Relaxed structures: Fm-3m NaCl(100) on I-42d CdSnAs2(100)

9 cells of NaCl(100) on 2 of CdSnAs2(100), with [01-1] along [001]; the film is strained by +4.0% and +1.8% in the plane and −1.0% along its normal. The learned potential PET-MAD placed the film on the substrate, for up to three pairs of terminations. DFT then relaxed up to 6 Å on each side of the interface, with the rest of the substrate held and the rest of the film rigid, and the same atoms of each slab alone.

The interface (64 As, 32 Cd, 63 Cl, 63 Na and 32 Sn atoms), relaxed in r2SCAN+rVV10:
254
Lattice="0 11.989 0 -12.2421 0 0 0 0 57.6" pbc="T T F"
As -7.187 0.548 6.819
As -1.066 0.548 6.819
As -11.531 10.831 6.941
As -5.41 10.831 6.941
Sn -6.634 8.914 8.444
Sn -0.513 8.914 8.444
Sn -9.268 11.752 8.404
Sn -3.147 11.752 8.404
Cd -6.555 2.386 8.588
Cd -0.434 2.386 8.588
Cd -8.595 6.797 8.803
Cd -2.474 6.797 8.803
As -7.63 4.514 9.817
As -1.509 4.514 9.817
As -10.861 7.628 9.829
As -4.74 7.628 9.829
As -10.568 1.538 9.866
As -4.447 1.538 9.866
As -7.778 10.509 10.166
As -1.657 10.509 10.166
Cd -12.168 0.067 11.425
Cd -6.047 0.067 11.425
Sn -9.158 3.046 11.432
Sn -3.037 3.046 11.432
Sn -12.187 5.991 11.399
Sn -6.066 5.991 11.399
Cd -9.287 8.915 11.524
Cd -3.166 8.915 11.524
As -10.712 4.496 12.942
As -4.591 4.496 12.942
As -7.679 1.499 12.97
As -1.558 1.499 12.97
As -7.624 7.493 12.97
As -1.503 7.493 12.97
As -10.712 10.49 12.997
As -4.591 10.49 12.997
Sn -9.182 0 14.5
Sn -3.061 0 14.5
Cd -6.121 2.997 14.5
Cd 0 2.997 14.5
Cd -9.182 5.995 14.5
Cd -3.061 5.995 14.5
Sn -6.121 8.992 14.5
Sn 0 8.992 14.5
As -10.684 1.499 16.03
As -4.563 1.499 16.03
As -10.739 7.493 16.03
As -4.618 7.493 16.03
As -7.651 10.49 16.003
As -1.53 10.49 16.003
As -7.651 4.496 16.058
As -1.53 4.496 16.058
Cd -6.121 0 17.56
Cd 0 0 17.56
Sn -9.182 2.997 17.56
Sn -3.061 2.997 17.56
Sn -6.121 5.995 17.56
Sn 0 5.995 17.56
Cd -9.182 8.992 17.56
Cd -3.061 8.992 17.56
As -7.679 1.499 19.09
As -1.558 1.499 19.09
As -10.712 4.496 19.063
As -4.591 4.496 19.063
As -7.624 7.493 19.09
As -1.503 7.493 19.09
As -10.712 10.49 19.118
As -4.591 10.49 19.118
Sn -9.182 0 20.621
Sn -3.061 0 20.621
Cd -6.121 2.997 20.621
Cd 0 2.997 20.621
Cd -9.182 5.995 20.621
Cd -3.061 5.995 20.621
Sn -6.121 8.992 20.621
Sn 0 8.992 20.621
As -7.651 10.49 22.124
As -1.53 10.49 22.124
As -10.684 1.499 22.151
As -4.563 1.499 22.151
As -7.651 4.496 22.179
As -1.53 4.496 22.179
As -10.739 7.493 22.151
As -4.618 7.493 22.151
Cd -6.121 0 23.681
Cd 0 0 23.681
Sn -9.182 2.997 23.681
Sn -3.061 2.997 23.681
Sn -6.121 5.995 23.681
Sn 0 5.995 23.681
Cd -9.182 8.992 23.681
Cd -3.061 8.992 23.681
As -7.679 1.499 25.212
As -1.558 1.499 25.212
As -10.712 4.496 25.184
As -4.591 4.496 25.184
As -7.624 7.493 25.212
As -1.503 7.493 25.212
As -10.712 10.49 25.239
As -4.591 10.49 25.239
Cd -12.098 2.878 26.66
Cd -5.952 2.857 26.664
Sn -6.152 9.054 26.741
Sn -0.036 9.056 26.738
Cd -9.244 6.047 26.77
Cd -3.134 6.059 26.774
Sn -9.225 11.97 26.772
Sn -3.103 11.97 26.78
As -7.478 4.488 27.967
As -1.406 4.465 27.985
As -10.868 7.536 28.278
As -4.729 7.563 28.305
As -10.566 1.579 28.357
As -4.45 1.558 28.39
As -7.659 10.525 28.366
As -1.531 10.526 28.376
Cd -6.73 0.814 29.486
Cd -0.583 0.823 29.472
Cd -8.783 8.437 29.549
Cd -2.624 8.424 29.587
Sn -8.667 2.915 29.669
Sn -2.567 2.906 29.724
Sn -12.163 5.747 29.709
Sn -6.031 5.771 29.727
As -9.896 4.823 31.15
As -3.8 4.848 31.199
As -8.142 6.575 31.253
As -1.973 6.563 31.294
Cl -10.954 1.319 34.09
Cl -6.861 1.291 34.076
Cl -2.766 1.302 34.113
Cl -10.947 9.312 34.099
Cl -6.84 9.301 34.136
Cl -2.808 9.317 34.143
Na -8.934 3.349 34.238
Na -8.877 7.282 34.246
Na -8.902 11.293 34.238
Na -4.788 3.308 34.265
Na -0.737 3.326 34.321
Cl -6.806 5.232 34.281
Cl -11.014 5.353 34.348
Na -4.814 7.26 34.306
Na -0.791 7.292 34.267
Na -4.823 11.298 34.264
Na -0.741 11.287 34.264
Cl -2.77 5.258 34.452
Na -10.938 1.307 36.944
Na -6.867 1.312 36.935
Na -10.94 9.29 36.934
Na -2.779 1.308 36.952
Cl -8.908 3.287 36.982
Cl -4.826 3.264 37.011
Cl -0.729 3.269 37.029
Na -10.952 5.318 37.026
Na -6.853 5.285 36.998
Cl -8.891 7.314 36.988
Cl -4.83 7.32 37.018
Cl -0.748 7.341 37.014
Na -6.863 9.3 36.952
Na -2.788 9.302 36.959
Cl -8.904 11.3 36.962
Cl -4.825 11.304 36.98
Cl -0.737 11.3 36.975
Na -2.778 5.298 37.077
Cl -10.943 1.306 39.75
Cl -6.862 1.306 39.75
Cl -2.781 1.306 39.75
Na -8.902 3.304 39.75
Na -4.822 3.304 39.75
Na -0.741 3.304 39.75
Cl -10.943 5.303 39.75
Cl -6.862 5.303 39.75
Cl -2.781 5.303 39.75
Na -8.902 7.301 39.75
Na -4.822 7.301 39.75
Na -0.741 7.301 39.75
Cl -10.943 9.299 39.75
Cl -6.862 9.299 39.75
Cl -2.781 9.299 39.75
Na -8.902 11.297 39.75
Na -4.822 11.297 39.75
Na -0.741 11.297 39.75
Na -10.943 1.306 42.499
Na -6.862 1.306 42.499
Na -2.781 1.306 42.499
Cl -8.902 3.304 42.499
Cl -4.822 3.304 42.499
Cl -0.741 3.304 42.499
Na -10.943 5.303 42.499
Na -6.862 5.303 42.499
Na -2.781 5.303 42.499
Cl -8.902 7.301 42.499
Cl -4.822 7.301 42.499
Cl -0.741 7.301 42.499
Na -10.943 9.299 42.499
Na -6.862 9.299 42.499
Na -2.781 9.299 42.499
Cl -8.902 11.297 42.499
Cl -4.822 11.297 42.499
Cl -0.741 11.297 42.499
Cl -10.943 1.306 45.249
Cl -6.862 1.306 45.249
Cl -2.781 1.306 45.249
Na -8.902 3.304 45.249
Na -4.822 3.304 45.249
Na -0.741 3.304 45.249
Cl -10.943 5.303 45.249
Cl -6.862 5.303 45.249
Cl -2.781 5.303 45.249
Na -8.902 7.301 45.249
Na -4.822 7.301 45.249
Na -0.741 7.301 45.249
Cl -10.943 9.299 45.249
Cl -6.862 9.299 45.249
Cl -2.781 9.299 45.249
Na -8.902 11.297 45.249
Na -4.822 11.297 45.249
Na -0.741 11.297 45.249
Na -10.931 1.312 48.019
Na -6.851 1.312 48.019
Na -2.77 1.312 48.019
Cl -8.903 3.303 47.988
Cl -4.823 3.303 47.988
Cl -0.742 3.303 47.988
Na -10.931 5.308 48.019
Na -6.851 5.308 48.019
Na -2.77 5.308 48.019
Cl -8.903 7.299 47.988
Cl -4.823 7.299 47.988
Cl -0.742 7.299 47.988
Na -10.931 9.304 48.019
Na -6.851 9.304 48.019
Na -2.77 9.304 48.019
Cl -8.903 11.295 47.988
Cl -4.823 11.295 47.988
Cl -0.742 11.295 47.988
Na -8.9 3.304 50.699
Na -4.819 3.304 50.699
Na -0.739 3.304 50.699
Na -8.9 7.3 50.699
Na -4.819 7.3 50.699
Na -0.739 7.3 50.699
Na -8.9 11.296 50.699
Na -4.819 11.296 50.699
Na -0.739 11.296 50.699
Cl -10.941 1.303 50.8
Cl -6.861 1.303 50.8
Cl -2.78 1.303 50.8
Cl -10.941 5.299 50.8
Cl -6.861 5.299 50.8
Cl -2.78 5.299 50.8
Cl -10.941 9.296 50.8
Cl -6.861 9.296 50.8
Cl -2.78 9.296 50.8

The strained slab of Fm-3m NaCl(100) alone (63 Cl and 63 Na atoms), relaxed in r2SCAN+rVV10:
126
Lattice="0 11.989 0 -12.2421 0 0 0 0 30.24" pbc="T T F"
Cl -10.942 1.309 6.823
Cl -6.86 1.308 6.824
Cl -2.783 1.313 6.819
Cl -10.941 5.306 6.82
Cl -6.861 5.305 6.823
Cl -2.778 5.307 6.819
Cl -10.941 9.301 6.821
Cl -6.86 9.301 6.822
Cl -2.779 9.304 6.827
Na -8.899 3.309 6.922
Na -4.812 3.303 6.922
Na -0.736 3.311 6.922
Na -8.897 7.305 6.922
Na -4.82 7.302 6.922
Na -0.739 7.305 6.922
Na -8.9 11.3 6.932
Na -4.823 11.3 6.92
Na -0.739 11.303 6.922
Na -10.947 1.31 9.595
Na -6.86 1.31 9.595
Na -2.784 1.307 9.592
Cl -8.902 3.309 9.631
Cl -4.82 3.309 9.631
Cl -0.742 3.311 9.63
Na -10.939 5.309 9.596
Na -6.861 5.304 9.597
Na -2.778 5.307 9.593
Cl -8.902 7.306 9.631
Cl -4.819 7.304 9.63
Cl -0.739 7.308 9.629
Na -10.943 9.3 9.596
Na -6.857 9.302 9.597
Na -2.782 9.307 9.596
Cl -8.9 11.3 9.63
Cl -4.818 11.303 9.632
Cl -0.74 11.303 9.63
Cl -10.941 1.313 12.372
Cl -6.86 1.313 12.372
Cl -2.78 1.313 12.372
Na -8.9 3.311 12.372
Na -4.82 3.311 12.372
Na -0.739 3.311 12.372
Cl -10.941 5.309 12.372
Cl -6.86 5.309 12.372
Cl -2.78 5.309 12.372
Na -8.9 7.308 12.372
Na -4.82 7.308 12.372
Na -0.739 7.308 12.372
Cl -10.941 9.306 12.372
Cl -6.86 9.306 12.372
Cl -2.78 9.306 12.372
Na -8.9 11.304 12.372
Na -4.82 11.304 12.372
Na -0.739 11.304 12.372
Na -10.941 1.313 15.121
Na -6.86 1.313 15.121
Na -2.78 1.313 15.121
Cl -8.9 3.311 15.121
Cl -4.82 3.311 15.121
Cl -0.739 3.311 15.121
Na -10.941 5.309 15.121
Na -6.86 5.309 15.121
Na -2.78 5.309 15.121
Cl -8.9 7.308 15.121
Cl -4.82 7.308 15.121
Cl -0.739 7.308 15.121
Na -10.941 9.306 15.121
Na -6.86 9.306 15.121
Na -2.78 9.306 15.121
Cl -8.9 11.304 15.121
Cl -4.82 11.304 15.121
Cl -0.739 11.304 15.121
Cl -10.941 1.313 17.87
Cl -6.86 1.313 17.87
Cl -2.78 1.313 17.87
Na -8.9 3.311 17.87
Na -4.82 3.311 17.87
Na -0.739 3.311 17.87
Cl -10.941 5.309 17.87
Cl -6.86 5.309 17.87
Cl -2.78 5.309 17.87
Na -8.9 7.308 17.87
Na -4.82 7.308 17.87
Na -0.739 7.308 17.87
Cl -10.941 9.306 17.87
Cl -6.86 9.306 17.87
Cl -2.78 9.306 17.87
Na -8.9 11.304 17.87
Na -4.82 11.304 17.87
Na -0.739 11.304 17.87
Na -10.929 1.319 20.641
Na -6.849 1.319 20.641
Na -2.768 1.319 20.641
Cl -8.901 3.309 20.61
Cl -4.821 3.309 20.61
Cl -0.74 3.309 20.61
Na -10.929 5.315 20.641
Na -6.849 5.315 20.641
Na -2.768 5.315 20.641
Cl -8.901 7.306 20.61
Cl -4.821 7.306 20.61
Cl -0.74 7.306 20.61
Na -10.929 9.311 20.641
Na -6.849 9.311 20.641
Na -2.768 9.311 20.641
Cl -8.901 11.302 20.61
Cl -4.821 11.302 20.61
Cl -0.74 11.302 20.61
Na -8.898 3.31 23.321
Na -4.817 3.31 23.321
Na -0.737 3.31 23.321
Na -8.898 7.306 23.321
Na -4.817 7.306 23.321
Na -0.737 7.306 23.321
Na -8.898 11.303 23.321
Na -4.817 11.303 23.321
Na -0.737 11.303 23.321
Cl -10.94 1.31 23.421
Cl -6.859 1.31 23.421
Cl -2.778 1.31 23.421
Cl -10.94 5.306 23.421
Cl -6.859 5.306 23.421
Cl -2.778 5.306 23.421
Cl -10.94 9.303 23.421
Cl -6.859 9.303 23.421
Cl -2.778 9.303 23.421
